Relaxed structures from a DFT study of the reaction S-H* + HfCl4 → S-HfCl3* + HCl (first ligand exchange) on zinc-blende ZnS(110), with one H2S for each top Zn, a third of them split into SH and H

They can include metastable forms and reference structures, such as a clean host or a free molecule. Learned potentials proposed many of the starting structures, and made any amorphous part.

A slab (H12S36Zn30), relaxed in r2SCAN+rVV10 with the first 24 atoms held:
78
Lattice="11.3905 0 0 0 10.7391 0 0 0 27.5" pbc="T T F"
S 1.895 3.932 6.009
S 5.694 3.935 6.002
S 9.492 3.94 6
S 1.895 9.301 6.009
S 5.688 9.309 6
S 9.487 9.304 6.002
Zn 0.001 4.998 6.58
Zn 3.793 4.993 6.576
Zn 7.592 4.996 6.572
Zn 3.789 10.368 6.58
Zn 7.589 10.366 6.572
Zn 11.387 10.363 6.576
Zn 5.689 2.686 7.943
Zn 9.492 2.686 7.937
Zn 5.689 8.055 7.937
Zn 9.491 8.056 7.943
Zn 1.89 2.691 7.958
Zn 1.901 8.06 7.958
S 3.791 1.343 8.073
S 7.591 1.341 8.067
S 11.386 1.336 8.069
S -0.001 6.712 8.073
S 3.794 6.706 8.069
S 7.59 6.71 8.067
S 1.893 4.001 9.925
S 5.709 4.016 9.9
S 9.491 3.996 9.921
S 1.879 9.383 9.909
S 5.69 9.365 9.912
S 9.489 9.359 9.931
Zn 3.79 5.346 9.977
Zn 7.617 5.369 9.977
Zn 11.383 5.356 9.987
Zn 3.799 10.714 9.973
Zn 7.593 10.715 9.972
Zn 11.36 10.737 9.982
Zn 5.69 2.614 11.733
Zn 1.894 7.959 11.729
S 3.781 1.337 11.838
S 11.382 1.366 11.847
S 7.596 6.736 11.846
S 7.601 1.317 11.865
Zn 9.467 2.731 11.883
Zn 1.9 2.75 11.897
S 3.803 6.688 11.857
S 11.378 6.664 11.903
Zn 5.68 8.094 11.868
Zn 9.521 8.088 11.892
S 5.603 4.142 13.562
S 1.977 9.496 13.557
Zn 11.357 5.138 13.699
Zn 7.669 5.334 13.663
Zn 7.653 10.566 13.653
Zn 11.309 10.706 13.658
Zn 4.018 0.094 13.782
Zn 3.514 5.434 13.818
S 5.74 9.324 13.809
S 1.853 3.881 13.873
S 9.413 3.913 13.858
S 9.553 9.29 13.869
H 5.539 3.32 14.629
H 2.047 8.656 14.614
H 6.878 7.794 15.009
H 8.192 2.322 15.143
H 4.242 7.748 15.141
H 10.839 7.642 15.178
S 7.702 1.178 15.713
S 0.236 1.285 15.684
H 1.623 1.344 15.677
S 3.884 1.398 15.657
H 6.387 1.542 15.663
S 3.611 6.701 15.714
S 7.383 6.695 15.663
H 1.236 6.844 15.705
S 11.299 6.497 15.753
H 6.113 6.286 15.947
H 0.216 0.21 16.496
H 4.203 0.393 16.495

A slab (Cl4H12HfS36Zn30), relaxed in r2SCAN+rVV10 with the first 24 atoms held:
83
Lattice="11.3905 0 0 0 10.7391 0 0 0 27.5" pbc="T T F"
S 1.895 3.932 6.009
S 5.694 3.935 6.002
S 9.492 3.94 6
S 1.895 9.301 6.009
S 5.688 9.309 6
S 9.487 9.304 6.002
Zn 0.001 4.998 6.58
Zn 3.793 4.993 6.576
Zn 7.592 4.996 6.572
Zn 3.789 10.368 6.58
Zn 7.589 10.366 6.572
Zn 11.387 10.363 6.576
Zn 5.689 2.686 7.943
Zn 9.492 2.686 7.937
Zn 5.689 8.055 7.937
Zn 9.491 8.056 7.943
Zn 1.89 2.691 7.958
Zn 1.901 8.06 7.958
S 3.791 1.343 8.073
S 7.591 1.341 8.067
S 11.386 1.336 8.069
S -0.001 6.712 8.073
S 3.794 6.706 8.069
S 7.59 6.71 8.067
S 1.896 4.005 9.915
S 5.704 4.015 9.904
S 9.487 3.993 9.925
S 1.884 9.382 9.914
S 5.693 9.36 9.917
S 9.484 9.365 9.922
Zn 11.382 5.348 9.973
Zn 3.79 5.353 9.984
Zn 7.612 5.366 9.972
Zn 3.805 10.714 9.976
Zn 7.59 10.723 9.982
Zn 11.361 10.732 9.981
Zn 5.695 2.607 11.737
S 3.793 1.324 11.847
S 11.371 1.362 11.839
S 7.596 6.729 11.841
Zn 1.897 7.991 11.761
S 7.598 1.303 11.89
Zn 1.905 2.71 11.853
Zn 9.461 2.72 11.885
S 3.798 6.697 11.878
S 11.376 6.693 11.863
Zn 5.686 8.1 11.882
Zn 9.503 8.103 11.882
S 5.641 4.134 13.574
Zn 11.359 5.14 13.59
S 1.955 9.543 13.566
Zn 11.288 0.003 13.695
Zn 7.703 5.339 13.666
Zn 7.625 10.564 13.713
Zn 4.018 0.115 13.84
S 1.851 3.894 13.803
Zn 3.558 5.374 13.78
S 5.717 9.297 13.833
S 9.448 3.914 13.867
S 9.542 9.289 13.856
H 5.54 3.297 14.636
H 1.961 8.832 14.715
H 6.85 7.787 15.011
H 0.861 2.346 15.121
H 8.111 2.284 15.224
H 10.668 7.743 15.172
H 4.191 7.738 15.341
S 4.014 1.505 15.629
S 0.038 6.669 15.579
S 7.519 6.751 15.632
S 0.056 1.373 15.668
H 6.294 1.471 15.665
S 7.636 1.131 15.761
S 3.777 6.53 15.776
H 6.354 6.235 16.098
H 1.1 0.723 16.227
H 10.463 6.143 16.352
H 4.29 0.548 16.534
Cl 2.174 9.205 17.108
Cl 1.733 4.57 17.388
Hf 2.056 6.891 17.814
Cl 0.073 7.195 19.031
Cl 3.662 6.872 19.47

A slab (Cl4H12HfS36Zn30), relaxed in r2SCAN+rVV10 with the first 24 atoms held:
83
Lattice="11.3905 0 0 0 10.7391 0 0 0 27.5" pbc="T T F"
S 1.895 3.932 6.009
S 5.694 3.935 6.002
S 9.492 3.94 6
S 1.895 9.301 6.009
S 5.688 9.309 6
S 9.487 9.304 6.002
Zn 0.001 4.998 6.58
Zn 3.793 4.993 6.576
Zn 7.592 4.996 6.572
Zn 3.789 10.368 6.58
Zn 7.589 10.366 6.572
Zn 11.387 10.363 6.576
Zn 5.689 2.686 7.943
Zn 9.492 2.686 7.937
Zn 5.689 8.055 7.937
Zn 9.491 8.056 7.943
Zn 1.89 2.691 7.958
Zn 1.901 8.06 7.958
S 3.791 1.343 8.073
S 7.591 1.341 8.067
S 11.386 1.336 8.069
S -0.001 6.712 8.073
S 3.794 6.706 8.069
S 7.59 6.71 8.067
S 1.893 4.001 9.925
S 5.708 4.015 9.902
S 9.49 3.995 9.919
S 1.881 9.379 9.918
S 5.688 9.365 9.913
S 9.49 9.362 9.924
Zn 3.789 5.343 9.97
Zn 7.617 5.368 9.974
Zn 11.383 5.355 9.986
Zn 3.797 10.717 9.977
Zn 7.592 10.714 9.973
Zn 11.364 10.736 9.984
Zn 5.695 2.606 11.731
S 3.782 1.339 11.843
S 11.379 1.363 11.848
S 3.804 6.697 11.847
S 7.6 6.739 11.839
Zn 1.884 7.967 11.753
S 7.597 1.305 11.87
Zn 1.891 2.74 11.893
Zn 9.463 2.719 11.874
S 11.374 6.664 11.9
Zn 5.689 8.102 11.873
Zn 9.524 8.099 11.885
S 5.637 4.139 13.57
S 1.972 9.518 13.564
Zn 11.341 5.135 13.694
Zn 3.539 5.339 13.712
Zn 7.706 5.343 13.656
Zn 7.646 10.571 13.68
Zn 11.313 10.735 13.693
Zn 4.013 0.11 13.808
S 5.729 9.321 13.818
S 1.839 3.877 13.871
S 9.417 3.888 13.852
S 9.554 9.304 13.855
H 5.536 3.318 14.639
H 2.004 8.76 14.68
H 6.855 7.773 15.029
H 10.706 7.632 15.123
H 4.33 7.8 15.118
H 8.169 2.302 15.178
S 3.906 1.466 15.634
S 3.696 6.699 15.589
S 7.596 6.772 15.613
H 1.124 6.929 15.598
S 7.683 1.156 15.739
S 0.235 1.281 15.718
H 1.616 1.394 15.681
H 6.364 1.518 15.685
S 11.229 6.519 15.718
H 6.503 6.23 16.192
H 0.283 0.202 16.526
H 4.167 0.49 16.524
Cl 2.196 9.101 17.44
Cl 2.234 4.913 17.83
Hf 3.134 7.048 18.203
Cl 5.419 7.186 18.637
Cl 2.345 7.278 20.377

A slab (Cl4H12HfS36Zn30), relaxed in r2SCAN+rVV10 with the first 24 atoms held:
83
Lattice="11.3905 0 0 0 10.7391 0 0 0 27.5" pbc="T T F"
S 1.895 3.932 6.009
S 5.694 3.935 6.002
S 9.492 3.94 6
S 1.895 9.301 6.009
S 5.688 9.309 6
S 9.487 9.304 6.002
Zn 0.001 4.998 6.58
Zn 3.793 4.993 6.576
Zn 7.592 4.996 6.572
Zn 3.789 10.368 6.58
Zn 7.589 10.366 6.572
Zn 11.387 10.363 6.576
Zn 5.689 2.686 7.943
Zn 9.492 2.686 7.937
Zn 5.689 8.055 7.937
Zn 9.491 8.056 7.943
Zn 1.89 2.691 7.958
Zn 1.901 8.06 7.958
S 3.791 1.343 8.073
S 7.591 1.341 8.067
S 11.386 1.336 8.069
S -0.001 6.712 8.073
S 3.794 6.706 8.069
S 7.59 6.71 8.067
S 1.895 4.004 9.915
S 5.704 4.017 9.9
S 9.489 3.995 9.924
S 1.884 9.382 9.918
S 5.696 9.361 9.915
S 9.487 9.363 9.922
Zn 3.789 5.353 9.982
Zn 7.612 5.366 9.974
Zn 11.384 5.351 9.974
Zn 3.805 10.712 9.976
Zn 7.593 10.721 9.981
Zn 11.364 10.734 9.983
Zn 5.697 2.608 11.729
S 3.797 1.323 11.845
S 11.376 1.358 11.848
S 7.595 6.727 11.847
Zn 1.899 7.996 11.772
S 7.601 1.305 11.887
Zn 1.911 2.708 11.853
Zn 9.466 2.713 11.876
S 3.802 6.704 11.868
S 11.379 6.693 11.867
Zn 5.689 8.107 11.882
Zn 9.501 8.101 11.883
S 5.646 4.129 13.568
Zn 11.375 5.145 13.597
S 1.961 9.546 13.581
Zn 7.69 5.354 13.685
Zn 7.619 10.566 13.71
Zn 11.29 10.714 13.692
Zn 4.023 0.13 13.848
S 1.864 3.892 13.801
Zn 3.56 5.387 13.764
S 5.715 9.301 13.832
S 9.45 3.928 13.852
S 9.529 9.283 13.856
H 5.544 3.27 14.612
H 1.965 8.861 14.75
H 6.852 7.79 15.027
H 8.023 2.313 15.179
H 3.461 2.471 15.215
H 10.654 7.71 15.202
H 10.604 2.247 15.261
H 4.194 7.748 15.331
H 1.13 1.985 15.405
S 0.032 6.637 15.591
S 0.028 1.264 15.733
S 4.076 1.385 15.728
H 6.271 1.448 15.726
S 7.497 6.745 15.657
S 7.635 1.148 15.754
S 3.79 6.533 15.761
H 6.313 6.246 16.098
H 10.46 6.085 16.35
Cl 2.09 9.152 17.103
Cl 1.79 4.528 17.348
Hf 2.07 6.86 17.818
Cl 0.095 7.059 19.066
Cl 3.71 6.859 19.438

A slab (Cl4H12HfS36Zn30), relaxed in r2SCAN+rVV10 with the first 24 atoms held:
83
Lattice="11.3905 0 0 0 10.7391 0 0 0 27.5" pbc="T T F"
S 1.895 3.932 6.009
S 5.694 3.935 6.002
S 9.492 3.94 6
S 1.895 9.301 6.009
S 5.688 9.309 6
S 9.487 9.304 6.002
Zn 0.001 4.998 6.58
Zn 3.793 4.993 6.576
Zn 7.592 4.996 6.572
Zn 3.789 10.368 6.58
Zn 7.589 10.366 6.572
Zn 11.387 10.363 6.576
Zn 5.69 2.686 7.943
Zn 9.492 2.686 7.937
Zn 5.688 8.055 7.937
Zn 9.491 8.056 7.943
Zn 1.89 2.691 7.958
Zn 1.901 8.06 7.958
S 3.791 1.343 8.074
S 7.591 1.341 8.067
S 11.386 1.336 8.069
S -0.001 6.712 8.073
S 3.794 6.706 8.069
S 7.59 6.71 8.067
S 1.896 4.012 9.911
S 5.703 4.02 9.898
S 9.488 3.993 9.923
S 1.888 9.374 9.921
S 5.687 9.359 9.925
S 9.489 9.366 9.913
Zn 3.791 5.362 9.99
Zn 7.613 5.367 9.97
Zn 11.379 5.356 9.989
Zn 3.803 10.716 9.98
Zn 7.588 10.715 9.975
Zn 11.367 10.726 9.973
Zn 5.7 2.611 11.726
S 11.384 1.353 11.831
S 7.595 6.759 11.818
Zn 1.887 7.96 11.752
S 3.79 1.334 11.851
S 7.596 1.304 11.873
Zn 1.895 2.73 11.851
Zn 9.469 2.714 11.879
S 3.802 6.69 11.898
S 11.371 6.669 11.902
Zn 5.675 8.116 11.905
Zn 9.521 8.104 11.87
S 5.681 4.162 13.543
Zn 7.751 5.369 13.629
S 1.971 9.507 13.58
Zn 11.359 5.143 13.704
Zn 7.61 10.566 13.683
Zn 11.3 10.728 13.67
Zn 4.012 0.12 13.83
S 1.837 3.858 13.817
Zn 3.574 5.298 13.759
S 9.538 9.314 13.832
S 9.435 3.892 13.853
S 5.701 9.311 13.872
H 5.645 3.371 14.635
H 2.006 8.702 14.659
H 10.77 7.679 15.096
H 6.84 7.754 15.062
H 8.235 2.29 15.22
S 7.767 6.86 15.542
S 3.81 1.524 15.632
S 7.719 1.14 15.747
S 0.164 1.297 15.68
H 1.547 1.418 15.689
S 11.192 6.548 15.731
H 6.434 1.582 15.769
H 1.102 6.912 15.793
H 4.682 7.044 15.822
S 3.547 6.324 15.863
H 6.883 6.115 16.254
H 0.176 0.24 16.515
H 4.149 0.637 16.586
Cl 6.054 4.198 17.139
Cl 1.519 4.228 17.356
Hf 3.794 4.511 17.907
Cl 3.892 2.608 19.261
Cl 3.927 6.206 19.458

A slab (H12S36Zn30), relaxed in r2SCAN+rVV10 with the first 24 atoms held:
78
Lattice="11.3905 0 0 0 10.7391 0 0 0 27.5" pbc="T T F"
S 1.895 3.932 6.009
S 5.694 3.935 6.002
S 9.492 3.94 6
S 1.895 9.301 6.009
S 5.688 9.309 6
S 9.487 9.304 6.002
Zn 0.001 4.998 6.58
Zn 3.793 4.993 6.576
Zn 7.592 4.996 6.572
Zn 3.789 10.368 6.58
Zn 7.589 10.366 6.572
Zn 11.387 10.363 6.576
Zn 5.69 2.686 7.943
Zn 9.492 2.686 7.937
Zn 5.688 8.055 7.937
Zn 9.491 8.056 7.943
Zn 1.89 2.691 7.958
Zn 1.901 8.06 7.958
S 3.791 1.343 8.074
S 7.591 1.341 8.067
S 11.386 1.336 8.069
S -0.001 6.712 8.073
S 3.794 6.706 8.069
S 7.59 6.71 8.067
S 1.894 3.999 9.925
S 5.706 4.011 9.9
S 9.493 3.993 9.925
S 1.88 9.386 9.91
S 5.691 9.366 9.912
S 9.486 9.366 9.922
Zn 11.362 0.001 9.985
Zn 3.79 5.346 9.977
Zn 7.615 5.365 9.978
Zn 11.384 5.351 9.978
Zn 3.799 10.717 9.977
Zn 7.591 10.719 9.973
Zn 5.683 2.598 11.727
Zn 1.906 7.975 11.737
S 3.772 1.326 11.855
S 7.606 1.321 11.865
S 11.386 1.357 11.859
Zn 1.897 2.744 11.893
Zn 9.475 2.731 11.89
S 3.805 6.691 11.855
S 7.595 6.72 11.855
S 11.376 6.693 11.869
Zn 5.686 8.091 11.866
Zn 9.503 8.093 11.875
S 5.601 4.112 13.555
S 1.973 9.475 13.594
Zn 11.344 5.203 13.66
Zn 7.654 5.32 13.684
Zn 7.641 10.577 13.658
Zn 11.315 10.708 13.693
Zn 4.022 0.081 13.805
S 1.848 3.949 13.838
Zn 3.56 5.467 13.841
S 5.746 9.318 13.801
S 9.542 9.299 13.844
S 9.436 3.925 13.867
H 5.522 3.29 14.623
H 2.046 8.628 14.647
H 0.674 2.45 15.01
H 10.54 7.677 15.07
H 4.355 7.754 15.093
H 7.014 7.778 15.066
H 8.157 2.312 15.172
S 7.681 1.161 15.726
S 0.219 1.332 15.671
S 3.941 1.349 15.702
H 6.356 1.508 15.665
S 7.309 6.607 15.703
S 3.766 6.711 15.721
S 11.286 6.68 15.659
H 1.521 0.983 15.908
H 5.938 6.364 15.858
H 10.188 6.113 16.194
H 4.361 0.346 16.495

A slab (Cl3H11HfS36Zn30), relaxed in r2SCAN+rVV10 with the first 24 atoms held:
81
Lattice="11.3905 0 0 0 10.7391 0 0 0 27.5" pbc="T T F"
S 1.895 3.932 6.009
S 5.694 3.935 6.002
S 9.492 3.94 6
S 1.895 9.301 6.009
S 5.688 9.309 6
S 9.487 9.304 6.002
Zn 0.001 4.998 6.58
Zn 3.793 4.993 6.576
Zn 7.592 4.996 6.572
Zn 3.789 10.368 6.58
Zn 7.589 10.366 6.572
Zn 11.387 10.363 6.576
Zn 5.689 2.686 7.943
Zn 9.492 2.686 7.937
Zn 5.689 8.055 7.937
Zn 9.491 8.056 7.943
Zn 1.89 2.691 7.958
Zn 1.901 8.06 7.958
S 3.791 1.343 8.073
S 7.591 1.341 8.067
S 11.386 1.336 8.069
S -0.001 6.712 8.073
S 3.794 6.706 8.069
S 7.59 6.71 8.067
S 5.705 4.018 9.899
S 9.49 3.991 9.913
S 1.877 9.38 9.906
S 5.69 9.368 9.908
S 9.494 9.367 9.92
Zn 11.365 0.008 9.988
S 1.895 3.987 9.97
Zn 3.785 5.34 9.976
Zn 11.382 5.343 9.982
Zn 7.618 5.359 9.967
Zn 3.794 10.71 9.956
Zn 7.593 10.727 9.985
Zn 1.882 7.944 11.72
S 3.788 1.36 11.806
S 11.376 1.388 11.849
Zn 5.695 2.65 11.758
S 7.613 6.719 11.827
Zn 5.701 8.065 11.843
S 7.594 1.348 11.87
Zn 1.891 2.715 11.948
Zn 9.466 2.758 11.894
S -0.001 6.617 11.913
S 3.797 6.674 11.861
Zn 9.537 8.072 11.864
S 1.902 9.48 13.51
S 5.597 4.192 13.603
Zn 3.946 10.641 13.583
Zn 11.275 0.029 13.708
Zn 7.685 5.372 13.688
Zn 7.629 10.588 13.655
Zn 11.312 5.205 13.82
S 5.753 9.289 13.771
S 9.527 9.315 13.787
S 9.414 3.926 13.876
Zn 3.56 5.543 13.909
S 1.884 3.9 14.014
H 2.12 8.651 14.576
H 5.586 3.393 14.689
H 10.812 7.838 14.923
H 6.72 7.769 15.015
H 8.343 2.263 15.209
S 4.002 1.276 15.422
S 0.037 1.344 15.604
H 1.13 7.029 15.647
S 3.52 7.111 15.55
S 7.785 1.134 15.739
H 6.508 1.59 15.698
S 7.418 6.76 15.655
S 11.178 6.751 15.667
H 6.266 6.2 16.086
H 4.106 0.346 16.386
H 0.08 0.352 16.51
Hf 2.088 2.765 16.531
H 3.134 6.287 16.541
Cl 4.016 4.044 17.163
Cl 0.594 4.328 17.452
Cl 2.119 1.249 18.316

A slab (Cl3H11HfS36Zn30), relaxed in r2SCAN+rVV10 with the first 24 atoms held:
81
Lattice="11.3905 0 0 0 10.7391 0 0 0 27.5" pbc="T T F"
S 1.895 3.932 6.009
S 5.694 3.935 6.002
S 9.492 3.94 6
S 1.895 9.301 6.009
S 5.688 9.309 6
S 9.487 9.304 6.002
Zn 0.001 4.998 6.58
Zn 3.793 4.993 6.576
Zn 7.592 4.996 6.572
Zn 3.789 10.368 6.58
Zn 7.589 10.366 6.572
Zn 11.387 10.363 6.576
Zn 5.689 2.686 7.943
Zn 9.492 2.686 7.937
Zn 5.689 8.055 7.937
Zn 9.491 8.056 7.943
Zn 1.89 2.691 7.958
Zn 1.901 8.06 7.958
S 3.791 1.343 8.073
S 7.591 1.341 8.067
S 11.386 1.336 8.069
S -0.001 6.712 8.073
S 3.794 6.706 8.069
S 7.59 6.71 8.067
S 5.702 4.023 9.896
S 9.491 3.996 9.91
S 1.88 9.377 9.908
S 5.69 9.36 9.913
S 9.494 9.362 9.926
Zn 11.366 0.003 9.986
S 1.892 3.989 9.973
Zn 3.783 5.343 9.978
Zn 11.381 5.347 9.985
Zn 7.617 5.362 9.969
Zn 3.797 10.709 9.956
Zn 7.593 10.719 9.976
Zn 1.885 7.94 11.722
S 3.79 1.361 11.805
S 7.595 1.361 11.838
S 11.378 1.385 11.844
Zn 5.693 2.66 11.757
S 7.611 6.708 11.841
Zn 1.895 2.714 11.949
Zn 9.474 2.764 11.891
S 11.384 6.625 11.915
S 3.797 6.665 11.871
Zn 5.7 8.059 11.854
Zn 9.523 8.075 11.878
S 1.895 9.481 13.508
S 5.608 4.173 13.62
Zn 7.604 10.614 13.616
Zn 3.937 10.654 13.591
Zn 11.262 0.022 13.691
Zn 7.704 5.334 13.688
Zn 11.305 5.193 13.806
S 5.745 9.299 13.775
S 9.494 9.334 13.8
S 9.433 3.894 13.888
Zn 3.574 5.522 13.918
S 1.886 3.891 14.02
H 2.114 8.655 14.575
H 5.638 3.345 14.687
H 10.858 7.845 14.905
H 6.731 7.747 15.008
S 3.993 1.281 15.433
S 3.532 7.106 15.547
S 0.029 1.276 15.638
S 7.63 1.397 15.579
S 7.437 6.748 15.649
H 1.153 7.006 15.633
S 11.195 6.756 15.654
H 8.98 1.414 15.757
H 6.294 6.181 16.092
H 4.084 0.344 16.391
H 0.196 0.237 16.473
H 7.429 0.421 16.485
Hf 2.085 2.759 16.535
H 3.151 6.292 16.547
Cl 3.966 4.058 17.218
Cl 0.516 4.281 17.409
Cl 2.109 1.249 18.331

A slab (Cl3H11HfS36Zn30), relaxed in r2SCAN+rVV10 with the first 24 atoms held:
81
Lattice="11.3905 0 0 0 10.7391 0 0 0 27.5" pbc="T T F"
S 1.895 3.932 6.009
S 5.694 3.935 6.002
S 9.492 3.94 6
S 1.895 9.301 6.009
S 5.688 9.309 6
S 9.487 9.304 6.002
Zn 0.001 4.998 6.58
Zn 3.793 4.993 6.576
Zn 7.592 4.996 6.572
Zn 3.789 10.368 6.58
Zn 7.589 10.366 6.572
Zn 11.387 10.363 6.576
Zn 5.689 2.686 7.943
Zn 9.492 2.686 7.937
Zn 5.689 8.055 7.937
Zn 9.491 8.056 7.943
Zn 1.89 2.691 7.958
Zn 1.901 8.06 7.958
S 3.791 1.343 8.073
S 7.591 1.341 8.067
S 11.386 1.336 8.069
S -0.001 6.712 8.073
S 3.794 6.706 8.069
S 7.59 6.71 8.067
S 5.704 4.02 9.893
S 9.492 4.001 9.908
S 1.878 9.375 9.911
S 5.691 9.364 9.91
S 9.494 9.36 9.925
Zn 11.364 0.003 9.987
S 1.892 3.99 9.97
Zn 3.786 5.341 9.976
Zn 11.385 5.349 9.985
Zn 7.614 5.364 9.972
Zn 3.795 10.707 9.954
Zn 7.597 10.72 9.98
Zn 5.696 2.646 11.744
Zn 1.893 7.933 11.721
S 3.781 1.365 11.796
S 7.604 1.359 11.848
S 11.375 1.383 11.848
S 7.6 6.711 11.845
Zn 9.475 2.769 11.885
S 11.387 6.63 11.914
S 3.803 6.661 11.869
Zn 5.694 8.07 11.855
Zn 9.517 8.07 11.877
Zn 1.887 2.721 11.951
S 1.923 9.482 13.511
S 5.626 4.145 13.603
Zn 3.957 10.706 13.616
Zn 11.261 0.006 13.684
Zn 7.685 5.361 13.71
Zn 7.647 10.632 13.652
Zn 11.346 5.221 13.818
S 5.757 9.342 13.756
S 9.504 9.305 13.804
S 9.446 3.942 13.867
Zn 3.601 5.488 13.904
S 1.886 3.892 14.015
H 2.082 8.673 14.587
H 5.578 3.308 14.665
H 4.195 7.937 14.917
H 11.111 7.889 14.923
H 6.985 7.822 15.037
H 8.261 2.387 15.051
S 3.97 1.4 15.405
S 3.661 6.933 15.647
S 0.043 1.178 15.664
S 7.686 1.299 15.662
S 7.374 6.695 15.704
S 11.289 6.775 15.676
H 1.261 6.907 15.76
H 6.059 6.383 15.925
H 8.916 0.904 16.072
H 0.347 0.112 16.424
H 4.281 0.568 16.412
Hf 2.015 2.768 16.57
Cl 0.29 4.179 17.335
Cl 3.772 4.164 17.29
Cl 2.119 1.253 18.352

A slab (Cl3H11HfS36Zn30), relaxed in r2SCAN+rVV10 with the first 24 atoms held:
81
Lattice="11.3905 0 0 0 10.7391 0 0 0 27.5" pbc="T T F"
S 1.895 3.932 6.009
S 5.694 3.935 6.002
S 9.492 3.94 6
S 1.895 9.301 6.009
S 5.688 9.309 6
S 9.487 9.304 6.002
Zn 0.001 4.998 6.58
Zn 3.793 4.993 6.576
Zn 7.592 4.996 6.572
Zn 3.789 10.368 6.58
Zn 7.589 10.366 6.572
Zn 11.387 10.363 6.576
Zn 5.69 2.686 7.943
Zn 9.492 2.686 7.937
Zn 5.688 8.055 7.937
Zn 9.491 8.056 7.943
Zn 1.89 2.691 7.958
Zn 1.901 8.06 7.958
S 3.791 1.343 8.074
S 7.591 1.341 8.067
S 11.386 1.336 8.069
S -0.001 6.712 8.073
S 3.794 6.706 8.069
S 7.59 6.71 8.067
S 5.705 4.018 9.895
S 9.49 3.998 9.912
S 1.877 9.377 9.911
S 5.691 9.367 9.91
S 9.493 9.361 9.921
Zn 11.363 0.004 9.984
S 1.894 3.991 9.969
Zn 3.787 5.342 9.976
Zn 11.383 5.346 9.983
Zn 7.615 5.363 9.972
Zn 3.794 10.708 9.955
Zn 7.597 10.724 9.983
Zn 5.7 2.639 11.744
Zn 1.888 7.936 11.722
S 3.779 1.369 11.798
S 11.373 1.385 11.842
S 7.6 6.713 11.843
S 7.608 1.354 11.859
Zn 1.881 2.722 11.948
Zn 9.473 2.772 11.897
S 11.389 6.624 11.913
S 3.802 6.668 11.866
Zn 5.697 8.073 11.854
Zn 9.523 8.065 11.866
S 1.92 9.484 13.514
S 5.609 4.156 13.592
Zn 3.956 10.702 13.606
Zn 11.262 0.01 13.683
Zn 7.676 5.367 13.71
Zn 7.664 10.616 13.655
Zn 11.324 5.22 13.821
S 5.762 9.343 13.758
S 9.522 9.293 13.792
S 9.426 3.941 13.88
Zn 3.586 5.501 13.898
S 1.876 3.898 14.012
H 2.077 8.676 14.591
H 5.573 3.35 14.672
H 4.19 7.945 14.923
H 11.072 7.884 14.931
H 7.01 7.824 15.054
H 8.354 2.286 15.22
S 3.962 1.335 15.448
S 11.371 1.288 15.591
S 3.656 6.937 15.649
S 7.795 1.153 15.741
H 6.518 1.607 15.691
S 7.355 6.681 15.714
S 11.265 6.77 15.682
H 1.233 6.916 15.771
H 6.026 6.404 15.906
H 4.098 0.414 16.417
H 0.072 0.279 16.474
Hf 1.979 2.774 16.554
Cl 3.793 4.131 17.233
Cl 0.332 4.226 17.396
Cl 2.046 1.24 18.322

A slab (Cl3H11HfS36Zn30), relaxed in r2SCAN+rVV10 with the first 24 atoms held:
81
Lattice="11.3905 0 0 0 10.7391 0 0 0 27.5" pbc="T T F"
S 1.895 3.932 6.009
S 5.694 3.935 6.002
S 9.492 3.94 6
S 1.895 9.301 6.009
S 5.688 9.309 6
S 9.487 9.304 6.002
Zn 0.001 4.998 6.58
Zn 3.793 4.993 6.576
Zn 7.592 4.996 6.572
Zn 3.789 10.368 6.58
Zn 7.589 10.366 6.572
Zn 11.387 10.363 6.576
Zn 5.69 2.686 7.943
Zn 9.492 2.686 7.937
Zn 5.688 8.055 7.937
Zn 9.491 8.056 7.943
Zn 1.89 2.691 7.958
Zn 1.901 8.06 7.958
S 3.791 1.343 8.074
S 7.591 1.341 8.067
S 11.386 1.336 8.069
S -0.001 6.712 8.073
S 3.794 6.706 8.069
S 7.59 6.71 8.067
S 1.894 3.996 9.923
S 5.697 4.014 9.907
S 9.487 3.994 9.924
S 1.886 9.39 9.907
S 5.701 9.362 9.919
S 9.487 9.359 9.924
Zn 11.382 5.35 9.976
Zn 3.781 5.352 9.981
Zn 7.61 5.361 9.97
Zn 3.811 10.713 9.975
Zn 7.602 10.727 9.983
Zn 11.358 10.732 9.977
Zn 5.696 2.602 11.735
S 11.367 1.361 11.836
S 7.596 6.722 11.84
Zn 1.872 8.004 11.754
S 3.797 1.309 11.859
S 7.609 1.323 11.885
Zn 1.903 2.697 11.861
Zn 9.48 2.744 11.896
S 3.787 6.712 11.865
S 11.379 6.681 11.864
Zn 5.691 8.094 11.877
Zn 9.508 8.098 11.893
S 5.676 4.139 13.578
S 1.935 9.55 13.578
Zn 0.052 5.196 13.675
Zn 3.583 5.348 13.718
Zn 7.736 5.371 13.686
Zn 7.625 10.544 13.67
Zn 11.242 10.702 13.661
Zn 4.027 0.079 13.838
S 1.891 3.859 13.822
S 5.718 9.272 13.838
S 9.499 3.963 13.876
S 9.509 9.267 13.864
H 5.551 3.315 14.644
H 1.751 8.719 14.626
H 6.828 7.784 15.037
H 7.993 2.326 15.158
H 1.121 2.052 15.266
H 10.572 2.244 15.26
H 3.792 7.721 15.431
S 0.383 6.793 15.493
S 4.009 1.446 15.647
S 7.56 6.782 15.648
S 7.605 1.154 15.72
S 0.064 1.295 15.68
H 6.24 1.429 15.657
S 3.727 6.425 15.794
H 10.534 6.945 15.991
H 6.44 6.216 16.152
H 4.288 0.484 16.546
Hf 1.719 6.188 17.547
Cl 2.602 4.072 17.897
Cl 11.1 5.969 18.723
Cl 2.643 7.995 18.677
